Relaxed structures from a DFT study of As on Si's site at the triple Shockley stacking fault (5,3) on (0001) in SiC (P63mc); 4H polytype

They can include metastable forms, forms that only their symmetry keeps from distorting, and reference structures, such as a clean host or a free molecule. Many lattices were held, and may come from another functional. Learned potentials proposed many of the starting structures, and made any amorphous part.

A periodic cell with the fault and a point defect at one site (1 As, 144 C and 143 Si atoms, charge +1), relaxed in r2SCAN:
288
Lattice="9.2277 -5.3276 0 0 10.6552 0 -1.538 -0.8879 30.1988" pbc="T T T"
Si 4.614 -2.664 0.013
Si 7.69 -2.664 0.013
Si 0 -0.001 0.013
Si 3.076 -0.001 0.013
Si 6.152 -0.001 0.013
Si 1.538 2.663 0.013
Si 4.614 2.663 0.013
Si 7.69 2.663 0.013
Si 0 5.327 0.013
Si 3.076 5.327 0.013
Si 6.152 5.327 0.013
Si 1.538 7.991 0.013
C 4.614 -2.664 1.902
C 7.69 -2.664 1.902
C 0.001 0 1.902
C 3.076 0 1.902
C 6.152 0 1.902
C 1.538 2.664 1.902
C 4.614 2.664 1.901
C 7.69 2.663 1.902
C 0.001 5.327 1.902
C 3.076 5.327 1.902
C 6.152 5.327 1.902
C 1.538 7.991 1.902
Si 6.152 -3.552 2.528
Si 1.538 -0.888 2.528
Si 4.614 -0.888 2.528
Si 7.69 -0.888 2.528
Si 0.001 1.776 2.528
Si 3.077 1.776 2.528
Si 6.152 1.776 2.528
Si 1.538 4.439 2.528
Si 4.614 4.439 2.528
Si 7.69 4.439 2.528
Si 0 7.103 2.528
Si 3.076 7.103 2.528
C 6.152 -3.552 4.412
C 1.539 -0.888 4.413
C 4.614 -0.888 4.412
C 7.69 -0.888 4.412
C 0.001 1.775 4.413
C 3.076 1.775 4.412
C 6.152 1.775 4.412
C 1.538 4.439 4.412
C 4.614 4.439 4.412
C 7.69 4.439 4.412
C 0.001 7.103 4.412
C 3.076 7.103 4.413
Si 7.69 -4.44 5.043
Si 3.076 -1.777 5.043
Si 6.152 -1.776 5.043
Si 1.538 0.887 5.043
Si 4.614 0.887 5.043
Si 7.69 0.887 5.043
Si 0 3.551 5.043
Si 3.076 3.551 5.043
Si 6.152 3.551 5.043
Si 1.538 6.215 5.043
Si 4.614 6.215 5.043
Si 0 8.879 5.043
C 7.69 -4.44 6.936
C 3.076 -1.777 6.936
C 6.152 -1.776 6.936
C 1.538 0.887 6.936
C 4.614 0.887 6.936
C 7.69 0.887 6.936
C 0 3.551 6.936
C 3.076 3.551 6.936
C 6.152 3.551 6.936
C 1.538 6.215 6.936
C 4.614 6.215 6.936
C 0 8.879 6.936
Si 6.152 -3.552 7.558
Si 1.538 -0.889 7.558
Si 4.614 -0.889 7.558
Si 7.69 -0.888 7.558
Si 0 1.775 7.558
Si 3.076 1.775 7.558
Si 6.152 1.775 7.558
Si 1.538 4.439 7.558
Si 4.614 4.439 7.558
Si 7.69 4.439 7.558
Si 0 7.103 7.558
Si 3.076 7.103 7.558
C 6.152 -3.552 9.447
C 1.538 -0.889 9.447
C 4.614 -0.889 9.447
C 7.69 -0.888 9.447
C 0 1.775 9.447
C 3.076 1.775 9.447
C 6.152 1.775 9.447
C 1.538 4.439 9.447
C 4.614 4.439 9.447
C 7.69 4.439 9.447
C 0 7.103 9.447
C 3.076 7.103 9.447
Si 4.614 -2.665 10.069
Si 7.69 -2.664 10.069
Si 0 0 10.069
Si 3.076 -0.001 10.069
Si 6.152 -0.001 10.069
Si 1.538 2.663 10.069
Si 4.614 2.663 10.069
Si 7.69 2.663 10.069
Si 0 5.327 10.069
Si 3.076 5.327 10.069
Si 6.152 5.327 10.069
Si 1.538 7.991 10.069
C 4.615 -2.664 11.961
C 7.69 -2.664 11.961
C 0 0 11.961
C 3.076 0 11.961
C 6.152 0 11.961
C 1.538 2.663 11.961
C 4.614 2.663 11.961
C 7.69 2.664 11.961
C 0.001 5.328 11.961
C 3.076 5.327 11.961
C 6.152 5.327 11.961
C 1.538 7.991 11.961
Si 7.69 -4.44 12.581
Si 3.077 -1.777 12.58
Si 6.153 -1.776 12.581
Si 1.539 0.888 12.581
Si 4.614 0.887 12.58
Si 7.69 0.888 12.581
Si 0 3.552 12.581
Si 3.076 3.551 12.58
Si 6.152 3.552 12.58
Si 1.539 6.216 12.581
Si 4.614 6.215 12.581
Si 0 8.879 12.581
C 7.69 -4.44 14.475
C 3.077 -1.776 14.475
C 6.153 -1.776 14.475
C 1.539 0.888 14.477
C 4.615 0.888 14.476
C 7.691 0.888 14.475
C 0.001 3.552 14.475
C 3.077 3.552 14.476
C 6.153 3.552 14.475
C 1.539 6.216 14.475
C 4.615 6.216 14.475
C 0 8.879 14.475
Si 6.153 -3.552 15.094
Si 1.538 -0.89 15.091
Si 4.616 -0.89 15.091
Si 7.69 -0.888 15.094
Si -0.001 1.776 15.091
Si 3.077 1.776 15.09
Si 6.155 1.776 15.091
Si 1.538 4.442 15.091
Si 4.616 4.441 15.091
Si 7.691 4.44 15.094
Si 0.001 7.104 15.094
Si 3.077 7.103 15.094
C 6.153 -3.551 16.988
C 1.537 -0.89 16.987
C 4.617 -0.89 16.987
C 7.691 -0.887 16.989
C -0.001 1.776 16.987
C 3.077 1.776 16.996
C 6.156 1.776 16.987
C 1.538 4.443 16.987
C 4.616 4.442 16.987
C 7.692 4.44 16.989
C 0.001 7.104 16.988
C 3.077 7.103 16.988
Si 4.615 -2.667 17.613
Si 7.688 -2.662 17.613
Si 0 0 17.614
Si 3.077 -0.009 17.588
Si 6.154 0 17.614
Si 1.532 2.669 17.588
Si 4.623 2.668 17.588
Si 7.694 2.665 17.613
Si -0.001 5.33 17.613
Si 3.077 5.329 17.613
Si 6.155 5.33 17.613
Si 1.539 7.989 17.613
C 4.614 -2.666 19.511
C 7.689 -2.662 19.511
C 0 0 19.513
C 3.077 -0.036 19.502
C 6.154 0 19.513
C 1.507 2.682 19.502
C 4.646 2.682 19.502
C 7.692 2.666 19.511
C -0.001 5.328 19.511
C 3.077 5.329 19.512
C 6.155 5.328 19.511
C 1.54 7.99 19.511
Si 6.153 -3.552 20.141
Si 1.516 -0.906 20.148
Si 4.638 -0.906 20.148
Si 7.694 -0.889 20.143
Si -0.026 1.765 20.148
As 3.077 1.776 20.147
Si 6.18 1.765 20.148
Si 7.688 4.438 20.143
Si 1.535 4.469 20.148
Si 4.619 4.469 20.148
Si 0.001 7.104 20.141
Si 3.077 7.107 20.143
C 6.152 -3.552 22.025
C 1.537 -0.889 22.027
C 4.615 -0.889 22.027
C 7.691 -0.889 22.026
C -0.001 1.775 22.027
C 6.153 1.775 22.027
C 1.538 4.44 22.027
C 4.614 4.441 22.027
C 7.689 4.439 22.026
C 0 7.103 22.025
C 3.076 7.104 22.026
C 3.076 1.776 22.072
Si 7.685 -4.442 22.662
Si 3.076 -1.779 22.662
Si 6.157 -1.779 22.662
Si 1.515 0.874 22.676
Si 4.638 0.874 22.676
Si 7.695 0.885 22.662
Si -0.002 3.553 22.662
Si 3.076 3.579 22.676
Si 6.154 3.553 22.662
Si 1.538 6.221 22.662
Si 4.614 6.221 22.662
Si -0.004 8.876 22.662
C 7.69 -4.44 24.541
C 3.076 -1.776 24.541
C 6.152 -1.776 24.541
C 1.538 0.888 24.545
C 4.614 0.888 24.545
C 7.69 0.888 24.541
C 0 3.551 24.541
C 3.076 3.551 24.545
C 6.152 3.551 24.541
C 1.538 6.215 24.541
C 4.614 6.215 24.541
C 0 8.879 24.541
Si 4.615 -2.664 25.18
Si 7.69 -2.664 25.18
Si -0.003 -0.002 25.183
Si 3.076 -0.003 25.182
Si 6.155 -0.002 25.182
Si 1.536 2.665 25.182
Si 4.617 2.665 25.182
Si 7.69 2.663 25.18
Si 0 5.328 25.18
Si 3.076 5.331 25.182
Si 6.152 5.328 25.18
Si 1.538 7.991 25.18
C 4.614 -2.664 27.065
C 7.69 -2.664 27.066
C 0 0 27.067
C 3.076 -0.001 27.066
C 6.152 0 27.066
C 1.538 2.663 27.066
C 4.614 2.664 27.066
C 7.69 2.664 27.066
C 0 5.327 27.065
C 3.076 5.328 27.066
C 6.152 5.327 27.066
C 1.538 7.991 27.065
Si 7.69 -4.44 27.696
Si 3.076 -1.777 27.696
Si 6.152 -1.777 27.696
Si 1.538 0.887 27.697
Si 4.614 0.888 27.697
Si 7.69 0.888 27.696
Si 0 3.552 27.696
Si 3.076 3.552 27.697
Si 6.153 3.552 27.696
Si 1.538 6.215 27.696
Si 4.614 6.215 27.696
Si 0 8.879 27.696
C 7.69 -4.44 29.577
C 3.076 -1.776 29.577
C 6.152 -1.777 29.577
C 1.538 0.887 29.577
C 4.614 0.887 29.577
C 7.69 0.887 29.577
C 0 3.551 29.577
C 3.076 3.551 29.577
C 6.152 3.551 29.577
C 1.538 6.215 29.577
C 4.614 6.215 29.577
C 0 8.879 29.577

A periodic cell with the fault and a point defect at one site (1 As, 144 C and 143 Si atoms, charge +1), relaxed in r2SCAN:
288
Lattice="9.2277 -5.3276 0 0 10.6552 0 -1.538 -0.8879 30.1988" pbc="T T T"
Si 7.687 -2.663 -0.001
Si 6.153 -0.001 -0.001
Si 9.225 0.002 -0.001
Si 7.692 2.665 -0.001
Si 3.076 5.329 -0.001
Si 6.154 5.329 -0.001
Si 9.227 5.327 -0.001
Si 1.538 7.989 -0.001
Si 4.614 7.989 -0.001
C 4.614 -2.665 1.897
C 7.689 -2.662 1.897
C 0 0 1.899
C 3.076 -0.036 1.888
C 6.153 0 1.899
C 1.507 2.682 1.888
C 4.646 2.683 1.888
C 7.692 2.666 1.897
C -0.001 5.328 1.897
C 3.077 5.329 1.899
C 6.154 5.329 1.897
C 1.539 7.99 1.897
Si 6.152 -3.551 2.527
Si 1.515 -0.905 2.534
Si 4.638 -0.905 2.534
Si 7.693 -0.889 2.529
Si -0.027 1.765 2.534
As 3.077 1.776 2.532
Si 6.179 1.765 2.534
Si 7.688 4.438 2.529
Si 1.535 4.469 2.534
Si 4.618 4.469 2.534
Si 0.001 7.104 2.527
Si 3.077 7.107 2.529
C 6.153 -3.551 4.411
C 1.538 -0.888 4.413
C 4.615 -0.888 4.413
C 7.691 -0.888 4.412
C 0 1.776 4.413
C 6.154 1.776 4.413
C 1.539 4.441 4.413
C 4.615 4.441 4.413
C 7.69 4.44 4.412
C 0.001 7.104 4.411
C 3.077 7.105 4.412
C 3.077 1.776 4.456
Si 7.686 -4.441 5.053
Si 3.077 -1.778 5.053
Si 6.157 -1.778 5.053
Si 1.515 0.875 5.066
Si 4.638 0.875 5.066
Si 7.695 0.886 5.053
Si -0.001 3.553 5.053
Si 3.077 3.579 5.066
Si 6.155 3.553 5.053
Si 1.538 6.221 5.053
Si 4.615 6.221 5.053
Si -0.003 8.877 5.053
C 7.69 -4.44 6.938
C 3.076 -1.776 6.938
C 6.152 -1.776 6.938
C 1.538 0.888 6.942
C 4.614 0.888 6.942
C 7.69 0.888 6.938
C 0 3.551 6.939
C 3.076 3.552 6.942
C 6.152 3.552 6.938
C 1.538 6.215 6.938
C 4.614 6.215 6.938
C 0 8.879 6.938
Si 6.152 -3.552 7.571
Si 1.538 -0.891 7.573
Si 4.614 -0.891 7.573
Si 7.689 -0.888 7.571
Si -0.003 1.777 7.573
Si 3.076 1.776 7.575
Si 6.155 1.777 7.573
Si 1.535 4.441 7.573
Si 4.617 4.441 7.573
Si 7.69 4.44 7.571
Si 0 7.103 7.571
Si 3.076 7.103 7.571
C 6.152 -3.552 9.451
C 1.538 -0.889 9.451
C 4.614 -0.889 9.451
C 7.69 -0.888 9.451
C 0 1.776 9.451
C 3.076 1.776 9.451
C 6.152 1.776 9.451
C 1.538 4.44 9.451
C 4.614 4.439 9.451
C 7.69 4.439 9.45
C 0 7.103 9.451
C 3.076 7.103 9.451
Si 4.614 -2.665 10.084
Si 7.689 -2.664 10.084
Si 0 0 10.083
Si 3.076 -0.001 10.083
Si 6.152 0 10.083
Si 1.537 2.664 10.084
Si 4.614 2.664 10.084
Si 7.69 2.664 10.083
Si -0.001 5.328 10.084
Si 3.076 5.328 10.084
Si 6.152 5.328 10.083
Si 1.538 7.99 10.084
C 4.614 -2.664 11.965
C 7.69 -2.664 11.965
C 0 0 11.965
C 3.076 -0.001 11.965
C 6.152 0 11.965
C 1.538 2.664 11.965
C 4.614 2.664 11.965
C 7.69 2.664 11.965
C 0 5.327 11.965
C 3.076 5.327 11.965
C 6.152 5.327 11.965
C 1.538 7.991 11.965
Si 7.69 -4.44 12.595
Si 3.076 -1.776 12.595
Si 6.152 -1.776 12.595
Si 1.538 0.888 12.595
Si 4.614 0.888 12.595
Si 7.69 0.888 12.595
Si 0 3.552 12.595
Si 3.076 3.551 12.595
Si 6.152 3.551 12.595
Si 1.538 6.215 12.595
Si 4.614 6.215 12.595
Si 0 8.879 12.595
C 7.69 -4.44 14.478
C 3.076 -1.776 14.478
C 6.152 -1.776 14.479
C 1.538 0.888 14.478
C 4.614 0.888 14.478
C 7.69 0.888 14.478
C 0 3.551 14.479
C 3.076 3.551 14.478
C 6.152 3.551 14.478
C 1.538 6.215 14.479
C 4.614 6.215 14.479
C 0 8.879 14.478
Si 6.152 -3.552 15.106
Si 1.538 -0.888 15.106
Si 4.614 -0.888 15.106
Si 7.69 -0.888 15.106
Si 0 1.776 15.106
Si 3.076 1.775 15.106
Si 6.152 1.776 15.106
Si 1.538 4.439 15.106
Si 4.614 4.439 15.106
Si 7.69 4.439 15.106
Si 0 7.103 15.106
Si 3.076 7.103 15.106
C 6.152 -3.552 16.991
C 1.538 -0.888 16.991
C 4.614 -0.888 16.991
C 7.69 -0.888 16.991
C 0 1.776 16.991
C 3.076 1.776 16.991
C 6.152 1.776 16.991
C 1.538 4.439 16.991
C 4.614 4.439 16.991
C 7.69 4.439 16.991
C 0 7.103 16.991
C 3.076 7.103 16.991
Si 4.614 -2.664 17.621
Si 7.69 -2.664 17.621
Si 0 0 17.621
Si 3.076 0 17.621
Si 6.152 0 17.621
Si 1.538 2.663 17.621
Si 4.614 2.663 17.621
Si 7.69 2.664 17.621
Si 0 5.327 17.621
Si 3.076 5.327 17.621
Si 6.152 5.327 17.621
Si 1.538 7.991 17.621
C 4.614 -2.664 19.514
C 7.69 -2.664 19.514
C 0 0 19.514
C 3.076 0 19.514
C 6.152 0 19.514
C 1.538 2.663 19.514
C 4.614 2.663 19.513
C 7.69 2.664 19.514
C 0 5.327 19.514
C 3.076 5.327 19.514
C 6.152 5.327 19.514
C 1.538 7.991 19.514
Si 6.152 -3.552 20.135
Si 1.538 -0.888 20.135
Si 4.614 -0.888 20.135
Si 7.69 -0.888 20.135
Si 0 1.775 20.135
Si 3.076 1.776 20.135
Si 6.152 1.775 20.135
Si 1.538 4.439 20.135
Si 4.614 4.439 20.135
Si 7.69 4.439 20.135
Si 0 7.103 20.135
Si 3.076 7.103 20.135
C 6.151 -3.553 22.025
C 1.537 -0.889 22.025
C 4.613 -0.889 22.025
C 7.689 -0.889 22.025
C -0.001 1.775 22.025
C 3.075 1.775 22.025
C 6.151 1.775 22.025
C 1.537 4.439 22.025
C 4.613 4.439 22.024
C 7.689 4.439 22.025
C -0.001 7.103 22.025
C 3.075 7.103 22.025
Si 7.689 -4.44 22.646
Si 3.075 -1.777 22.646
Si 6.151 -1.777 22.646
Si 1.537 0.887 22.646
Si 4.613 0.887 22.646
Si 7.689 0.887 22.646
Si -0.001 3.551 22.646
Si 3.075 3.551 22.646
Si 6.151 3.551 22.646
Si 1.537 6.215 22.646
Si 4.613 6.215 22.646
Si -0.001 8.879 22.646
C 7.689 -4.44 24.538
C 3.075 -1.776 24.538
C 6.151 -1.776 24.537
C 1.537 0.887 24.538
C 4.613 0.887 24.538
C 7.689 0.887 24.537
C -0.001 3.551 24.538
C 3.075 3.551 24.538
C 6.151 3.551 24.537
C 1.537 6.215 24.537
C 4.613 6.215 24.537
C -0.001 8.879 24.538
Si 4.613 -2.665 25.162
Si 7.689 -2.664 25.162
Si -0.001 0 25.162
Si 3.075 0 25.162
Si 6.151 -0.001 25.162
Si 1.537 2.663 25.162
Si 4.613 2.663 25.162
Si 7.689 2.663 25.162
Si -0.001 5.328 25.162
Si 3.075 5.328 25.162
Si 6.151 5.327 25.162
Si 1.537 7.991 25.162
C 4.614 -2.664 27.061
C 7.689 -2.664 27.061
C -0.001 0 27.063
C 3.076 0 27.062
C 6.152 -0.001 27.061
C 1.537 2.664 27.062
C 4.614 2.664 27.061
C 7.689 2.663 27.061
C 0 5.328 27.061
C 3.075 5.328 27.061
C 6.151 5.327 27.061
C 1.537 7.991 27.061
Si 7.687 -4.44 27.675
Si 3.077 -1.778 27.675
Si 6.151 -1.776 27.678
Si 1.537 0.888 27.673
Si 4.616 0.887 27.675
Si 7.689 0.888 27.678
Si -0.001 3.554 27.675
Si 3.076 3.554 27.675
Si 6.151 3.552 27.678
Si 1.537 6.215 27.678
Si 4.613 6.215 27.678
Si -0.002 8.877 27.675
C 7.687 -4.44 29.571
C 3.078 -1.778 29.571
C 6.151 -1.775 29.573
C 1.538 0.888 29.58
C 4.617 0.887 29.571
C 7.69 0.888 29.572
C -0.001 3.555 29.571
C 3.077 3.554 29.571
C 6.153 3.552 29.573
C 1.538 6.215 29.573
C 4.614 6.216 29.572
C -0.002 8.877 29.571
Si 1.538 -0.896 30.173
Si -0.007 1.781 30.173
Si 3.084 1.78 30.173

A periodic cell with the fault and a point defect at one site (1 As, 144 C and 143 Si atoms, charge +1), relaxed in r2SCAN:
288
Lattice="9.2277 -5.3276 0 0 10.6552 0 -1.538 -0.8879 30.1988" pbc="T T T"
Si 4.613 -2.662 0.012
Si 7.668 -2.644 0.016
As 0.001 0.001 0.007
Si 3.104 0.011 0.016
Si 6.153 0 0.011
Si 7.685 2.636 0.016
Si 1.561 2.683 0.016
Si 4.616 2.665 0.012
Si 0.001 5.326 0.012
Si 3.077 5.328 0.01
Si 6.126 5.338 0.016
Si 1.544 7.964 0.016
C 4.616 -2.663 1.902
C 7.69 -2.662 1.901
C 0.002 0.001 1.943
C 3.079 0.002 1.902
C 6.154 0.001 1.901
C 1.541 2.666 1.902
C 4.615 2.665 1.902
C 7.692 2.664 1.902
C 0.002 5.33 1.902
C 3.078 5.329 1.9
C 6.152 5.329 1.902
C 1.54 7.991 1.902
Si 6.151 -3.549 2.537
Si 1.563 -0.9 2.547
Si 4.62 -0.888 2.535
Si 7.691 -0.882 2.535
Si 0.002 1.804 2.547
Si 3.08 1.779 2.537
Si 6.15 1.775 2.535
Si 1.54 4.446 2.535
Si 4.611 4.439 2.535
Si 7.668 4.427 2.547
Si 0.002 7.102 2.537
Si 3.082 7.102 2.535
C 6.154 -3.55 4.414
C 1.54 -0.886 4.417
C 4.616 -0.886 4.414
C 7.692 -0.887 4.414
C 0.002 1.777 4.417
C 3.078 1.778 4.414
C 6.154 1.777 4.414
C 1.54 4.441 4.414
C 4.616 4.441 4.414
C 7.692 4.441 4.417
C 0.002 7.105 4.415
C 3.078 7.105 4.414
Si 7.689 -4.437 5.055
Si 3.081 -1.776 5.055
Si 6.154 -1.774 5.053
Si 1.543 0.891 5.055
Si 4.616 0.889 5.053
Si 7.691 0.889 5.053
Si 0.002 3.557 5.055
Si 3.078 3.554 5.053
Si 6.151 3.551 5.054
Si 1.54 6.217 5.053
Si 4.616 6.217 5.053
Si 0.002 8.878 5.055
C 7.691 -4.439 6.938
C 3.077 -1.775 6.939
C 6.153 -1.775 6.939
C 1.539 0.889 6.938
C 4.615 0.889 6.939
C 7.691 0.889 6.938
C 0.001 3.553 6.939
C 3.077 3.553 6.938
C 6.153 3.553 6.939
C 1.539 6.216 6.939
C 4.615 6.216 6.939
C 0.001 8.88 6.938
Si 6.153 -3.551 7.569
Si 1.539 -0.887 7.57
Si 4.615 -0.887 7.569
Si 7.691 -0.887 7.569
Si 0.001 1.777 7.57
Si 3.078 1.777 7.569
Si 6.153 1.777 7.569
Si 1.54 4.441 7.569
Si 4.615 4.441 7.569
Si 7.691 4.441 7.569
Si 0.001 7.104 7.569
Si 3.077 7.104 7.569
C 7.691 4.44 9.45
C 6.153 -3.551 9.45
C 1.539 -0.887 9.45
C 4.615 -0.887 9.45
C 7.691 -0.887 9.45
C 0.001 1.777 9.45
C 3.077 1.776 9.45
C 6.153 1.776 9.45
C 1.539 4.44 9.45
C 4.615 4.44 9.45
C 0.001 7.104 9.45
C 3.077 7.104 9.45
Si 4.615 -2.663 10.081
Si 7.691 -2.663 10.081
Si 0.001 0.001 10.08
Si 3.077 0.001 10.081
Si 6.153 0.001 10.081
Si 1.539 2.664 10.081
Si 4.615 2.664 10.081
Si 7.691 2.664 10.08
Si 0.001 5.328 10.081
Si 3.077 5.328 10.081
Si 6.153 5.328 10.081
Si 1.539 7.992 10.081
C 4.614 -2.663 11.964
C 7.69 -2.663 11.964
C 0.001 0.001 11.964
C 3.077 0 11.964
C 6.152 0 11.964
C 1.539 2.664 11.964
C 4.615 2.664 11.964
C 7.69 2.664 11.964
C 0.001 5.328 11.964
C 3.076 5.328 11.964
C 6.152 5.328 11.964
C 1.538 7.992 11.964
Si 7.69 -4.439 12.592
Si 3.076 -1.776 12.592
Si 6.152 -1.776 12.592
Si 1.539 0.888 12.592
Si 4.614 0.888 12.592
Si 7.69 0.888 12.592
Si 0.001 3.552 12.592
Si 3.077 3.552 12.592
Si 6.152 3.552 12.592
Si 1.539 6.216 12.592
Si 4.614 6.216 12.592
Si 0.001 8.88 12.592
C 7.69 -4.439 14.478
C 3.076 -1.776 14.478
C 6.152 -1.776 14.478
C 1.538 0.888 14.478
C 4.614 0.888 14.478
C 7.69 0.888 14.478
C 0 3.552 14.478
C 3.076 3.552 14.478
C 6.152 3.552 14.478
C 1.538 6.216 14.478
C 4.614 6.216 14.478
C 0 8.88 14.478
Si 6.152 -3.551 15.103
Si 1.538 -0.887 15.103
Si 4.614 -0.888 15.103
Si 7.69 -0.888 15.103
Si 0 1.776 15.103
Si 3.076 1.776 15.103
Si 6.152 1.776 15.103
Si 1.538 4.44 15.103
Si 4.614 4.44 15.103
Si 7.69 4.44 15.103
Si 0 7.104 15.103
Si 3.076 7.104 15.103
C 6.152 -3.551 16.991
C 1.538 -0.888 16.99
C 4.614 -0.888 16.991
C 7.69 -0.888 16.991
C 0 1.776 16.991
C 3.076 1.776 16.99
C 6.152 1.776 16.99
C 1.538 4.44 16.991
C 4.614 4.44 16.99
C 7.69 4.44 16.99
C 0 7.104 16.99
C 3.076 7.104 16.991
Si 4.614 -2.664 17.619
Si 7.69 -2.664 17.619
Si 0 0 17.619
Si 3.076 0 17.619
Si 6.152 0 17.619
Si 1.538 2.664 17.619
Si 4.614 2.664 17.619
Si 7.69 2.664 17.619
Si 0 5.328 17.619
Si 3.076 5.328 17.619
Si 6.152 5.328 17.619
Si 1.538 7.992 17.619
C 4.613 -2.664 19.513
C 7.689 -2.664 19.513
C 0 0 19.513
C 3.076 0 19.513
C 6.151 0 19.513
C 1.538 2.664 19.513
C 4.614 2.664 19.513
C 7.69 2.664 19.513
C 0 5.328 19.513
C 3.076 5.328 19.513
C 6.151 5.328 19.513
C 1.538 7.992 19.513
Si 6.151 -3.552 20.133
Si 1.538 -0.888 20.133
Si 4.613 -0.888 20.133
Si 7.689 -0.888 20.133
Si 0 1.776 20.133
Si 3.076 1.776 20.133
Si 6.151 1.776 20.133
Si 1.537 4.44 20.133
Si 4.613 4.44 20.133
Si 7.689 4.44 20.133
Si 0 7.103 20.133
Si 3.075 7.104 20.133
C 6.151 -3.552 22.024
C 1.537 -0.888 22.024
C 4.613 -0.888 22.024
C 7.689 -0.888 22.024
C -0.001 1.776 22.024
C 3.075 1.776 22.024
C 6.151 1.775 22.024
C 1.537 4.439 22.024
C 4.612 4.439 22.024
C 7.689 4.439 22.024
C -0.001 7.103 22.024
C 3.075 7.103 22.024
Si 7.689 -4.44 22.643
Si 3.075 -1.776 22.644
Si 6.151 -1.776 22.644
Si 1.537 0.888 22.644
Si 4.613 0.887 22.644
Si 7.689 0.887 22.644
Si -0.001 3.552 22.644
Si 3.075 3.551 22.644
Si 6.15 3.551 22.643
Si 1.537 6.215 22.644
Si 4.612 6.215 22.644
Si -0.001 8.879 22.643
C 7.689 -4.439 24.537
C 3.076 -1.776 24.537
C 6.15 -1.776 24.537
C 1.538 0.888 24.537
C 4.613 0.887 24.537
C 7.689 0.887 24.537
C 0 3.552 24.537
C 3.075 3.551 24.537
C 6.15 3.551 24.537
C 1.537 6.215 24.537
C 4.612 6.216 24.537
C 0 8.879 24.538
Si 4.613 -2.664 25.162
Si 7.689 -2.661 25.158
Si 0.001 0.001 25.156
Si 3.075 -0.001 25.162
Si 6.151 0 25.162
Si 1.537 2.664 25.162
Si 4.611 2.662 25.158
Si 7.689 2.662 25.156
Si 0 5.328 25.162
Si 3.075 5.327 25.162
Si 6.15 5.328 25.156
Si 1.54 7.99 25.158
C 4.614 -2.664 27.062
C 7.689 -2.66 27.06
C 0.001 0 27.06
C 3.075 0 27.062
C 6.151 0.001 27.061
C 1.537 2.664 27.062
C 4.61 2.662 27.06
C 7.689 2.663 27.06
C 0 5.328 27.062
C 3.076 5.327 27.062
C 6.15 5.328 27.06
C 1.541 7.989 27.06
Si 7.689 -4.433 27.65
Si 3.078 -1.775 27.68
Si 6.15 -1.774 27.68
Si 1.541 0.89 27.68
Si 4.613 0.886 27.68
Si 7.69 0.884 27.681
Si 6.146 3.549 27.65
Si 0.002 3.554 27.68
Si 3.073 3.553 27.68
Si 1.538 6.213 27.68
Si 4.61 6.218 27.68
Si 0.005 8.876 27.65
C 7.691 -4.399 29.557
C 3.079 -1.777 29.572
C 6.153 -1.772 29.572
C 1.539 0.889 29.574
C 4.612 0.887 29.572
C 7.69 0.888 29.574
C 6.117 3.532 29.557
C 0 3.555 29.572
C 3.075 3.55 29.572
C 1.542 6.215 29.572
C 4.614 6.216 29.574
C 0.036 8.86 29.557
